Relaxed structures from a DFT study of interstitial H near the interface of HfO2/SiO2 on Si(001)

They can include metastable forms and reference structures, such as a clean host or a free molecule. Learned potentials proposed many of the starting structures, and made any amorphous part.

A periodic cell (H5Hf33O130Si122, charge -1), relaxed in HSE06:
290
Lattice="10.8885 0 0 0 10.8885 0 1.0762 -0.3654 37.9438" pbc="T T T"
O 2.846 2.716 0.142
O 8.307 8.105 0.195
Si 4.023 3.839 0.296
Si 9.452 9.256 0.269
Si 1.588 1.72 0.427
Si 1.991 7.045 0.38
Si 4.086 9.382 0.427
Si 7.19 6.968 0.5
Si 7.496 1.789 0.585
Si 9.16 3.564 0.623
Si 0.228 8.137 1.548
Si 2.813 0.043 1.624
Si 8.469 0.005 1.716
Si 5.658 2.769 1.664
Si 3.014 5.454 1.717
Si 5.616 8.186 1.741
Si 8.291 5.379 1.801
Si 0.09 2.753 1.853
Si 4.254 1.37 2.984
Si 9.767 6.787 2.999
Si 1.512 9.524 3.002
Si 7.014 9.562 3.044
Si 1.544 4.152 3.068
Si 4.327 6.794 3.127
Si 9.769 1.284 3.19
Si 6.909 4.099 3.161
Si 5.611 0.016 4.382
Si 2.908 2.733 4.375
Si 8.333 2.697 4.433
Si 0.196 5.482 4.436
Si 2.895 8.181 4.383
Si 8.381 8.157 4.365
Si 5.626 5.46 4.535
Si 0.237 10.829 4.494
Si 1.586 1.367 5.785
Si 6.961 1.355 5.772
Si 4.23 4.075 5.798
Si 9.714 4.084 5.769
Si 1.546 6.841 5.776
Si 7.038 6.83 5.805
Si 4.264 9.535 5.762
Si 9.706 9.492 5.787
Si 8.336 -0.009 7.106
Si 5.617 2.72 7.126
Si 11.081 2.722 7.126
Si 2.89 5.469 7.124
Si 5.641 8.186 7.136
Si 11.062 8.154 7.149
Si 2.927 0.011 7.155
Si 8.373 5.438 7.159
Si 4.297 1.37 8.514
Si 9.689 1.357 8.466
Si 1.542 4.113 8.48
Si 6.975 4.069 8.488
Si 4.269 6.803 8.484
Si 9.717 6.806 8.53
Si 1.532 9.524 8.483
Si 7.005 9.546 8.502
Si 11.02 -0.026 9.82
Si 8.321 2.694 9.847
Si 2.938 2.782 9.819
Si 5.637 5.446 9.844
Si 2.92 8.187 9.832
Si 5.658 0.01 9.869
Si 11.079 5.445 9.87
Si 8.33 8.162 9.875
Si 1.538 1.38 11.048
Si 9.659 4.092 11.174
Si 1.571 6.822 11.201
Si 6.908 6.853 11.225
Si 4.339 9.488 11.187
Si 7.004 1.337 11.287
Si 4.301 4.108 11.251
Si 9.666 9.531 11.261
Si 2.953 0.074 12.35
Si 11.059 2.679 12.407
Si 8.306 5.491 12.522
Si 5.66 2.73 12.638
Si 2.971 5.534 12.588
Si 11.092 8.179 12.555
Si 8.318 -0.039 12.708
Si 5.755 8.315 12.673
Si 1.528 4.063 13.678
Si 1.66 9.613 13.718
Si 4.26 1.291 13.886
Si 9.793 1.357 13.886
Si 9.687 6.839 13.893
Si 7.01 4.142 13.986
Si 4.29 6.956 13.965
Si 7.288 9.906 14.659
Si 2.618 2.518 15.022
Si 10.921 5.215 15.015
Si 0.555 0.201 15.13
Si 8.733 3.007 15.145
Si 3.284 8.759 15.169
Si 5.86 5.803 15.259
Si 5.047 10.412 15.263
Si 8.246 7.89 15.475
H 7.97 -0.036 15.63
O 1.564 1.403 15.589
O 9.836 4.126 15.647
O 7.046 6.817 15.725
H 0.813 5.846 16.105
O 3.069 3.322 16.37
O 8.174 2.282 16.5
O 11.213 10.261 16.54
O 2.492 8.647 16.649
H 5.038 0.049 16.668
O 5.168 5.395 16.689
O 8.938 8.04 16.977
Si 1.304 9.373 17.493
Si 2.621 3.389 17.913
Si 7.893 2.746 18.006
O 6.503 3.569 17.987
O 10.102 5.92 18.031
O 1.103 3.982 18.073
Si 5.335 4.673 18.103
Si 9.836 7.505 18.2
O 11.255 8.275 18.229
O 9.261 3.484 18.517
O 2.704 1.918 18.557
O 3.846 4.226 18.598
Si 10.548 4.491 18.647
O 1.99 10.275 18.66
O 7.521 1.501 18.95
O 5.926 5.617 19.292
Si 2.088 0.77 19.483
O 9.063 7.744 19.647
O 0.586 1.279 19.875
O 6.697 10.085 19.974
Si 7.564 0.558 20.237
O 10.761 4.717 20.229
O 9.152 0.256 20.468
O 2.946 0.603 20.843
Si 6.381 5.206 20.789
Si 10.422 1.039 21.045
O 7.827 4.563 21.083
Si 9.215 7.989 21.235
Hf 6.015 8.801 21.276
O 5.284 4.177 21.434
O 6.372 6.666 21.516
O 7.088 1.223 21.626
O 3.255 5.781 21.674
O 10.351 8.963 21.66
Hf 9.722 4.471 21.808
O 10.05 2.417 21.898
O 4.172 8.246 21.904
O 7.856 8.55 22.039
O 9.338 6.579 22.091
O 2.853 3.17 22.166
Si 3.892 4.388 22.189
O 1.572 7.731 22.154
O 11.095 0.3 22.326
Si 3.029 7.208 22.377
O 5.448 10.257 22.569
Hf 3.134 1.057 22.745
Hf 0.719 9.259 23.138
O 11.278 4.812 23.154
Hf 7.58 6.634 23.322
O 2.62 9.983 23.282
Hf 6.589 0.86 23.508
O 4.891 1.934 23.56
O 1.601 1.841 23.727
O 3.848 4.611 23.848
O 6.473 5.011 23.835
Hf 10.451 1.563 23.936
O 8.417 1.994 24.004
O 8.857 4.873 23.956
O 3.354 7.222 24.051
O 5.888 7.609 24.064
Hf 4.462 9.204 24.119
Hf 1.851 3.848 24.176
Hf 10.427 6.05 24.72
O 11.47 7.847 24.665
O 10.651 10.633 24.73
O 8.727 7.449 24.784
O 6.232 10.167 24.889
Hf 7.507 3.616 25.019
Hf 5.046 5.925 24.997
O 3.724 0.34 25.086
O 11.011 3.072 25.261
O 6.577 1.689 25.518
O 1.377 5.499 25.454
Hf 4.539 2.194 25.697
O 2.72 3.023 25.895
O 5.59 4.015 25.944
Hf 2.163 7.329 26.011
O 3.715 8.784 26.024
O 6.701 6.279 26.339
O 3.756 6.034 26.513
O 8.62 9.777 26.519
O 9.793 6.01 26.602
Hf 6.84 -0.229 26.746
Hf 8.308 7.588 26.779
Hf 10.539 10.442 26.786
O 1.468 0.784 26.863
O 7.99 3.763 26.917
O 1.29 9.133 26.876
Hf 3.032 10.48 26.913
O 9.938 1.466 27.05
Hf 0.944 2.721 27.158
O 4.699 0.921 27.354
O 6.509 8.846 27.564
Hf 6.515 4.928 27.902
O 9.981 7.942 28.021
O 1.947 6.912 28.068
O 7.265 1.152 28.18
O 10.392 3.924 28.202
O 2.244 3.796 28.322
Hf 8.879 2.508 28.384
O 4.91 3.702 28.486
Hf 3.385 5.478 28.497
O 8.033 6.18 28.549
Hf 9.965 5.868 28.742
O 5.221 6.416 28.849
O 2.782 9.724 28.881
O 10.628 10.337 28.867
Hf 0.837 8.519 28.977
Hf 5.597 1.891 29.203
O 0.923 1.877 29.364
O 7.301 3.471 29.414
Hf 5.768 8.353 29.391
O 5.408 10.505 29.659
O 3.73 1.521 29.9
O 11.07 6.943 30.11
Hf 2.357 2.983 30.205
O 9.27 1.876 30.27
O 2.893 5.116 30.379
O 7.377 8.227 30.376
Hf 3.612 10.382 30.531
Hf 10.894 0.492 30.583
O 9.546 4.65 30.762
O 4.421 8.5 30.903
O 0.903 9.364 30.884
O 5.855 2.499 31.248
Hf 7.93 3.247 31.403
O 1.943 0.851 31.606
O 1.067 3.691 31.67
Si 7.717 8.412 31.941
Si 10.587 4.499 31.977
O 3.514 3.396 32.062
O 7.073 4.926 32.091
Hf 11.165 7.87 32.144
O 9.176 7.847 32.187
O 9.883 0.101 32.278
O 2.404 7.22 32.259
O 7.473 9.955 32.328
Si 4.829 2.601 32.516
Hf 2.521 5.194 32.464
O 7.821 1.709 32.63
O 11.247 5.818 32.615
O 3.209 9.845 32.703
O 6.516 7.593 32.759
Si 8.417 0.252 32.932
O 4.246 1.121 32.873
O 4.737 5.961 32.949
Si 2.737 0.478 32.998
Hf 4.06 7.961 32.966
O 9.781 3.596 33.09
Si 6.384 5.944 33.101
O 5.425 3.305 33.857
O 11.176 8.715 33.934
O 1.914 0.783 34.313
O 2.446 5.218 34.419
O 7.188 5.842 34.513
O 8.266 0.073 34.552
Si 9.987 3.436 34.752
O 3.42 7.628 34.817
O 11.51 2.88 35.092
O 9.257 7.455 35.245
O 3.482 2.519 35.331
O 8.792 2.503 35.259
O 9.626 4.906 35.299
Si 5.106 2.783 35.387
Si 2.447 6.466 35.445
Si 10.747 8.136 35.37
O 6.2 1.564 35.513
Si 1.952 1.943 35.459
Si 8.479 6.057 35.489
Si 7.812 1.242 35.57
O 11.827 6.988 35.717
O 5.428 3.781 36.631
O 10.794 9.209 36.613
O 1.864 1.245 36.911
O 2.861 5.899 36.906
O 7.85 5.996 36.978
O 8.145 0.791 37.069
H 10.7 3.607 37.226
H 5.804 9.589 37.156
O 4.075 7.889 37.892

A periodic cell (H5Hf33O130Si122, net moment 1 μB), relaxed in HSE06:
290
Lattice="10.8885 0 0 0 10.8885 0 1.0762 -0.3654 37.9438" pbc="T T T"
O 2.807 2.763 0.155
O 8.264 8.156 0.2
Si 3.992 3.877 0.284
Si 9.421 9.294 0.252
Si 1.555 1.757 0.419
Si 1.958 7.079 0.369
Si 4.043 9.424 0.398
Si 7.157 7.005 0.483
Si 7.468 1.83 0.571
Si 9.127 3.608 0.603
Si 0.192 8.174 1.53
Si 2.779 0.083 1.608
Si 5.626 2.809 1.647
Si 8.441 0.049 1.698
Si 2.985 5.495 1.705
Si 5.575 8.228 1.71
Si 10.939 2.795 1.835
Si 8.257 5.42 1.786
Si 4.215 1.414 2.96
Si 1.503 4.198 3.041
Si 9.727 6.832 2.978
Si 1.47 9.567 2.98
Si 6.969 9.612 3.007
Si 6.87 4.144 3.142
Si 4.289 6.844 3.106
Si 9.729 1.332 3.174
Si 2.864 2.779 4.342
Si 8.332 8.21 4.324
Si 5.57 0.061 4.351
Si 8.291 2.745 4.412
Si 0.155 5.526 4.409
Si 2.853 8.227 4.357
Si 0.197 -0.014 4.47
Si 5.585 5.51 4.51
Si 6.913 1.403 5.743
Si 9.67 4.136 5.741
Si 1.501 6.887 5.746
Si 9.65 9.542 5.748
Si 4.219 9.587 5.728
Si 1.54 1.421 5.754
Si 4.18 4.124 5.762
Si 6.992 6.892 5.766
Si 8.29 0.044 7.074
Si 2.882 0.065 7.115
Si 5.562 2.77 7.088
Si 11.036 2.776 7.097
Si 2.839 5.511 7.092
Si 8.325 5.505 7.112
Si 5.591 8.24 7.101
Si 11.001 8.198 7.101
Si 9.636 1.419 8.43
Si 6.919 4.144 8.421
Si 4.213 6.857 8.44
Si 1.46 9.582 8.413
Si 4.238 1.43 8.48
Si 1.492 4.164 8.459
Si 9.672 6.851 8.497
Si 6.952 9.602 8.465
Si 10.976 0.032 9.768
Si 5.615 0.084 9.825
Si 2.882 2.833 9.801
Si 8.27 2.797 9.778
Si 5.568 5.484 9.795
Si 2.816 8.223 9.751
Si 8.291 8.224 9.826
Si 11.026 5.49 9.852
Si 1.474 1.429 11.023
Si 6.914 6.841 11.147
Si 4.201 9.577 11.06
Si 6.945 1.475 11.206
Si 9.609 4.138 11.162
Si 4.242 4.166 11.232
Si 1.5 6.88 11.182
Si 9.633 9.591 11.201
Si 2.88 0.127 12.332
Si 10.976 2.69 12.4
Si 5.478 8.175 12.432
Si 8.275 5.528 12.542
Si 11.027 8.241 12.543
Si 8.259 0.075 12.558
Si 5.609 2.819 12.633
Si 2.881 5.564 12.568
Si 1.448 4.085 13.675
Si 1.597 9.663 13.706
Si 6.669 9.677 13.698
Si 4.177 1.379 13.847
Si 9.707 1.349 13.904
Si 9.661 6.882 13.908
Si 6.972 4.208 14.02
Si 4.184 6.957 14.007
Si 2.547 2.556 15.024
Si 10.866 5.235 15.028
Si 5.001 10.468 15.115
Si 0.496 0.215 15.158
Si 8.675 3.01 15.166
Si 3.224 8.826 15.152
Si 5.871 5.924 15.281
H 8.214 9.348 15.467
O 1.478 1.449 15.585
O 9.772 4.146 15.637
O 6.946 7.112 15.607
Si 8.381 7.881 15.635
H 0.763 5.848 16.122
O 3.094 3.307 16.358
H 5.459 -0.046 16.482
O 8.2 2.205 16.507
O 2.481 8.695 16.638
O 11.184 10.259 16.562
O 5.272 5.496 16.736
O 8.939 7.754 17.152
Si 1.295 9.387 17.523
Si 2.715 3.335 17.928
O 6.608 3.602 17.93
Si 7.95 2.705 18.024
O 1.195 3.888 18.12
Si 5.431 4.687 18.116
O 10.291 5.826 18.154
Si 9.94 7.379 18.343
O 11.288 8.258 18.253
O 9.348 3.401 18.507
O 2.825 1.86 18.554
O 3.949 4.189 18.564
Si 10.652 4.369 18.736
O 1.988 10.281 18.676
O 7.519 1.493 18.981
O 5.999 5.595 19.33
Si 2.156 0.765 19.52
O 9.156 7.637 19.755
O 0.674 1.325 19.917
O 6.786 10.043 20
Si 7.633 0.529 20.263
O 10.837 4.56 20.315
O 9.238 0.269 20.43
Si 6.435 5.181 20.837
O 3.019 0.568 20.864
Si 10.493 1.034 21.071
O 7.882 4.533 21.107
Si 9.272 7.946 21.334
Hf 6.07 8.777 21.319
O 5.326 4.155 21.458
O 6.432 6.641 21.556
O 7.173 1.174 21.662
O 3.293 5.752 21.695
O 10.385 8.96 21.71
Hf 9.755 4.426 21.887
O 4.221 8.213 21.899
O 10.08 2.378 21.952
O 7.905 8.514 22.102
O 2.899 3.138 22.179
Si 3.93 4.36 22.215
O 9.405 6.545 22.187
O 1.617 7.715 22.162
O 11.169 0.282 22.338
Si 3.073 7.187 22.391
O 5.496 10.231 22.595
Hf 3.18 1.037 22.779
O 11.318 4.787 23.195
Hf 0.775 9.239 23.172
O 2.676 9.956 23.298
Hf 7.613 6.611 23.384
Hf 6.637 0.832 23.544
O 4.94 1.91 23.58
O 1.647 1.82 23.759
O 3.882 4.582 23.871
O 6.506 4.982 23.861
Hf 10.494 1.534 23.972
O 8.457 1.967 24.044
O 8.892 4.838 24.004
O 3.395 7.201 24.064
O 5.922 7.588 24.094
Hf 1.889 3.825 24.216
Hf 4.502 9.184 24.152
O 11.514 7.821 24.685
O 10.69 10.599 24.748
Hf 10.463 6.032 24.754
O 8.766 7.434 24.826
O 6.265 10.146 24.918
Hf 5.075 5.899 25.022
O 3.756 0.324 25.099
Hf 7.537 3.587 25.055
O 11.047 3.046 25.287
O 1.411 5.477 25.489
O 6.61 1.664 25.55
Hf 4.571 2.174 25.722
O 2.755 3.003 25.93
O 5.618 3.992 25.968
Hf 2.197 7.309 26.039
O 3.745 8.769 26.047
O 6.732 6.257 26.356
O 3.789 6.016 26.536
O 8.645 9.761 26.544
O 9.827 5.991 26.634
Hf 6.867 -0.248 26.779
Hf 8.334 7.573 26.816
Hf 10.563 10.421 26.811
O 1.489 0.764 26.877
O 8.017 3.747 26.948
O 1.316 9.114 26.895
Hf 3.054 10.465 26.933
O 9.957 1.446 27.067
Hf 0.968 2.7 27.189
O 4.721 0.904 27.375
O 6.532 8.824 27.584
Hf 6.54 4.913 27.928
O 10.007 7.93 28.044
O 1.98 6.899 28.092
O 7.288 1.133 28.211
O 10.416 3.903 28.226
O 2.265 3.781 28.347
Hf 8.903 2.488 28.407
O 4.931 3.69 28.506
Hf 3.413 5.458 28.521
O 8.058 6.168 28.571
Hf 9.989 5.847 28.768
O 5.246 6.399 28.872
O 2.802 9.714 28.896
O 10.65 10.322 28.886
Hf 0.864 8.504 28.995
Hf 5.615 1.878 29.223
O 0.94 1.859 29.374
O 7.32 3.454 29.432
Hf 5.781 8.339 29.409
O 5.425 10.492 29.676
O 3.747 1.511 29.919
O 11.096 6.929 30.13
Hf 2.367 2.967 30.226
O 9.292 1.868 30.297
O 2.908 5.104 30.399
O 7.394 8.22 30.386
Hf 3.628 10.374 30.546
Hf 10.909 0.478 30.603
O 9.556 4.65 30.765
O 4.429 8.489 30.918
O 0.921 9.355 30.901
O 5.865 2.493 31.264
Hf 7.942 3.239 31.42
O 1.955 0.849 31.618
O 1.07 3.684 31.682
Si 10.593 4.497 31.982
Si 7.726 8.401 31.953
O 3.514 3.383 32.08
O 7.076 4.92 32.092
O 9.183 7.832 32.204
Hf 11.172 7.86 32.151
O 9.89 0.088 32.295
O 2.409 7.214 32.273
O 7.481 9.942 32.343
Si 4.835 2.595 32.526
Hf 2.527 5.188 32.475
O 7.825 1.699 32.644
O 11.252 5.81 32.632
O 3.22 9.841 32.718
O 6.516 7.584 32.762
Si 8.422 0.242 32.943
O 4.256 1.117 32.897
Si 2.747 0.473 33.01
O 4.735 5.952 32.957
Hf 4.066 7.956 32.974
O 9.77 3.598 33.088
Si 6.382 5.936 33.1
O 5.427 3.313 33.861
O 11.182 8.723 33.935
O 1.914 0.784 34.319
O 2.438 5.218 34.434
O 7.185 5.837 34.513
O 8.261 0.072 34.566
Si 9.976 3.442 34.748
O 3.42 7.628 34.828
O 11.498 2.887 35.088
O 9.254 7.463 35.247
O 3.473 2.529 35.338
O 8.78 2.513 35.264
O 9.622 4.913 35.3
Si 1.941 1.954 35.45
Si 5.095 2.794 35.385
Si 2.438 6.473 35.446
Si 10.743 8.148 35.365
O 6.186 1.575 35.523
Si 8.475 6.065 35.48
Si 7.798 1.251 35.564
O 11.822 7.006 35.733
O 5.409 3.801 36.626
O 10.775 9.232 36.603
O 1.839 1.267 36.91
O 2.845 5.908 36.914
O 7.839 6.015 36.97
O 8.123 0.808 37.071
H 5.756 9.633 37.127
H 10.681 3.657 37.214
O 4.024 7.935 37.881

A periodic cell (H5Hf33O130Si122, charge +1), relaxed in HSE06:
290
Lattice="10.8885 0 0 0 10.8885 0 1.0762 -0.3654 37.9438" pbc="T T T"
O 2.85 2.739 0.173
O 8.31 8.131 0.225
Si 4.029 3.86 0.283
Si 9.459 9.277 0.256
Si 1.59 1.739 0.417
Si 2 7.062 0.364
Si 4.094 9.405 0.41
Si 7.195 6.984 0.489
Si 7.506 1.811 0.567
Si 9.17 3.587 0.609
Si 0.236 8.157 1.532
Si 2.82 0.065 1.611
Si 5.668 2.792 1.649
Si 8.481 0.031 1.702
Si 3.023 5.475 1.706
Si 5.623 8.208 1.728
Si 0.093 2.773 1.845
Si 8.298 5.397 1.792
Si 4.262 1.392 2.964
Si 1.551 4.174 3.05
Si 9.776 6.809 2.981
Si 1.518 9.543 2.984
Si 7.024 9.588 3.024
Si 6.915 4.118 3.148
Si 4.332 6.817 3.112
Si 9.773 1.307 3.18
Si 8.391 8.183 4.341
Si 5.619 0.039 4.359
Si 8.338 2.72 4.418
Si 2.916 2.755 4.352
Si 0.203 5.503 4.417
Si 2.9 8.202 4.364
Si 0.245 -0.04 4.475
Si 5.631 5.482 4.517
Si 9.72 4.108 5.747
Si 4.271 9.559 5.735
Si 1.592 1.391 5.761
Si 6.965 1.377 5.754
Si 4.233 4.096 5.777
Si 1.554 6.859 5.756
Si 7.044 6.859 5.775
Si 9.717 9.512 5.769
Si 2.936 0.036 7.125
Si 8.345 0.013 7.081
Si 5.618 2.743 7.104
Si 11.088 2.747 7.101
Si 2.89 5.485 7.106
Si 8.378 5.472 7.124
Si 5.643 8.208 7.106
Si 11.075 8.171 7.13
Si 9.697 1.381 8.436
Si 6.978 4.108 8.447
Si 4.291 1.399 8.491
Si 1.542 4.132 8.465
Si 4.273 6.826 8.456
Si 9.728 6.82 8.504
Si 1.55 9.547 8.455
Si 7.008 9.566 8.468
Si 5.673 0.045 9.829
Si 11.041 0 9.78
Si 8.332 2.746 9.793
Si 2.933 2.801 9.807
Si 5.622 5.454 9.815
Si 2.918 8.192 9.811
Si 8.347 8.192 9.833
Si 11.076 5.458 9.857
Si 1.536 1.395 11.037
Si 4.312 9.561 11.142
Si 6.989 1.426 11.216
Si 4.288 4.132 11.24
Si 9.668 4.094 11.167
Si 1.557 6.841 11.188
Si 6.978 6.812 11.163
Si 9.688 9.556 11.207
Si 2.935 0.1 12.364
Si 11.039 2.661 12.407
Si 8.3 5.454 12.539
Si 5.606 8.132 12.539
Si 11.095 8.219 12.541
Si 8.343 0.058 12.581
Si 5.648 2.766 12.628
Si 2.931 5.533 12.576
Si 1.513 4.042 13.683
Si 1.65 9.63 13.729
Si 9.755 6.782 13.85
Si 9.771 1.34 13.921
Si 4.227 1.354 13.878
Si 6.787 9.688 13.851
Si 6.993 4.133 14.02
Si 4.217 6.922 14.034
Si 10.931 5.168 15.049
H 7.855 9.095 14.978
Si 2.592 2.533 15.059
Si 0.541 0.186 15.165
Si 8.702 2.971 15.184
Si 3.253 8.785 15.197
Si 5.018 10.453 15.196
Si 5.828 5.784 15.293
Si 8.398 7.642 15.548
O 1.535 1.407 15.589
O 9.802 4.111 15.638
O 6.996 6.89 15.661
H 0.8 5.823 16.135
O 3.059 3.328 16.388
O 8.187 2.182 16.51
H 5.468 -0.036 16.557
O 11.202 10.235 16.556
O 5.17 5.44 16.73
O 2.498 8.67 16.668
O 8.966 7.972 17.01
Si 1.305 9.377 17.543
O 6.524 3.569 17.87
Si 7.889 2.71 18.019
Si 2.628 3.372 17.953
O 10.121 5.883 18.04
O 1.109 3.962 18.083
Si 5.36 4.657 18.131
O 11.274 8.246 18.237
Si 9.874 7.455 18.283
O 9.267 3.452 18.48
O 2.719 1.891 18.556
O 3.871 4.204 18.603
Si 10.552 4.45 18.691
O 1.988 10.283 18.681
O 7.46 1.506 18.974
O 5.98 5.571 19.304
Si 2.103 0.774 19.537
O 9.068 7.723 19.669
O 0.604 1.292 19.902
O 6.707 10.067 19.983
Si 7.565 0.542 20.263
O 10.755 4.684 20.253
O 9.168 0.278 20.417
Si 6.41 5.196 20.829
O 2.972 0.594 20.87
Si 10.422 1.041 21.065
O 7.849 4.533 21.087
Si 9.225 7.988 21.272
Hf 6.019 8.807 21.328
O 5.295 4.176 21.446
O 6.411 6.67 21.516
O 10.383 8.957 21.626
O 7.115 1.194 21.655
O 3.263 5.768 21.68
O 10.049 2.414 21.912
Hf 9.726 4.458 21.869
O 4.172 8.231 21.856
O 9.342 6.574 22.102
O 7.879 8.566 22.067
O 2.878 3.154 22.18
Si 3.904 4.382 22.21
O 1.579 7.719 22.156
O 11.069 0.285 22.341
Si 3.039 7.203 22.376
O 5.428 10.272 22.594
Hf 3.166 1.049 22.796
Hf 0.727 9.246 23.147
O 11.296 4.811 23.168
O 2.622 9.968 23.288
Hf 7.595 6.649 23.359
Hf 6.604 0.855 23.55
O 4.918 1.949 23.588
O 1.607 1.828 23.731
O 6.488 5.021 23.835
O 3.856 4.614 23.861
Hf 10.459 1.549 23.969
O 8.427 1.994 24.018
O 8.872 4.87 23.962
O 3.374 7.231 24.047
O 5.897 7.625 24.052
Hf 1.863 3.839 24.197
Hf 4.46 9.213 24.153
Hf 10.444 6.043 24.75
O 11.485 7.836 24.67
O 10.662 10.616 24.743
O 8.751 7.452 24.803
O 6.239 10.165 24.91
Hf 7.513 3.616 25.034
Hf 5.057 5.929 25.003
O 3.731 0.341 25.074
O 11.024 3.07 25.271
O 6.594 1.686 25.544
O 1.395 5.493 25.47
Hf 4.555 2.199 25.726
O 2.732 3.015 25.906
O 5.599 4.018 25.939
Hf 2.174 7.326 26.027
O 3.725 8.786 26.043
O 6.716 6.276 26.335
O 3.772 6.038 26.518
O 8.625 9.777 26.534
O 9.806 6.004 26.622
Hf 6.844 -0.238 26.776
Hf 8.318 7.591 26.803
Hf 10.543 10.437 26.804
O 1.472 0.782 26.866
O 8 3.764 26.925
O 1.296 9.129 26.884
Hf 3.032 10.481 26.928
O 9.943 1.465 27.053
Hf 0.95 2.718 27.178
O 4.706 0.906 27.359
O 6.524 8.828 27.575
Hf 6.526 4.929 27.911
O 9.99 7.941 28.034
O 1.96 6.909 28.078
O 7.275 1.147 28.199
O 10.4 3.92 28.215
O 2.256 3.791 28.332
Hf 8.887 2.505 28.394
O 4.923 3.688 28.474
Hf 3.394 5.474 28.505
O 8.039 6.184 28.556
Hf 9.971 5.863 28.762
O 5.232 6.405 28.857
O 2.785 9.727 28.885
O 10.636 10.336 28.878
Hf 0.848 8.518 28.987
Hf 5.608 1.891 29.215
O 0.933 1.874 29.366
O 7.31 3.474 29.42
Hf 5.78 8.343 29.404
O 5.415 10.493 29.657
O 3.742 1.518 29.91
O 11.082 6.943 30.122
Hf 2.364 2.977 30.216
O 9.28 1.879 30.282
O 2.907 5.113 30.386
O 7.389 8.224 30.387
Hf 3.621 10.378 30.535
Hf 10.903 0.492 30.594
O 9.553 4.657 30.767
O 4.425 8.494 30.908
O 0.915 9.366 30.892
O 5.865 2.5 31.255
Hf 7.938 3.249 31.41
O 1.953 0.858 31.613
O 1.074 3.696 31.674
Si 10.595 4.505 31.98
Si 7.726 8.414 31.953
O 3.519 3.395 32.072
O 7.081 4.927 32.099
Hf 11.172 7.87 32.145
O 9.184 7.851 32.208
O 9.891 0.101 32.287
O 2.412 7.222 32.267
O 7.478 9.958 32.336
Si 4.837 2.602 32.519
Hf 2.53 5.197 32.466
O 7.829 1.715 32.645
O 11.255 5.82 32.626
O 3.221 9.849 32.708
O 6.52 7.596 32.768
Si 8.423 0.254 32.935
O 4.256 1.126 32.892
Si 2.748 0.481 33.002
O 4.741 5.961 32.958
Hf 4.07 7.964 32.968
O 9.787 3.601 33.093
Si 6.389 5.947 33.104
O 5.434 3.312 33.859
O 11.196 8.718 33.94
O 1.925 0.788 34.32
O 2.445 5.22 34.428
O 7.194 5.846 34.519
O 8.274 0.075 34.559
Si 9.993 3.443 34.748
O 3.428 7.634 34.827
O 11.515 2.888 35.103
O 8.803 2.512 35.276
O 9.635 4.911 35.309
O 9.269 7.463 35.262
O 3.49 2.528 35.352
Si 5.113 2.791 35.381
Si 2.453 6.473 35.441
Si 10.761 8.141 35.368
O 6.207 1.576 35.529
Si 1.958 1.954 35.452
Si 8.489 6.063 35.482
Si 7.818 1.25 35.563
O 11.839 7.002 35.748
O 5.432 3.794 36.63
O 10.797 9.225 36.612
O 1.866 1.261 36.916
O 2.875 5.904 36.909
O 7.861 6.007 36.981
O 8.147 0.798 37.071
H 5.816 9.614 37.146
H 10.732 3.648 37.227
O 4.081 7.912 37.898
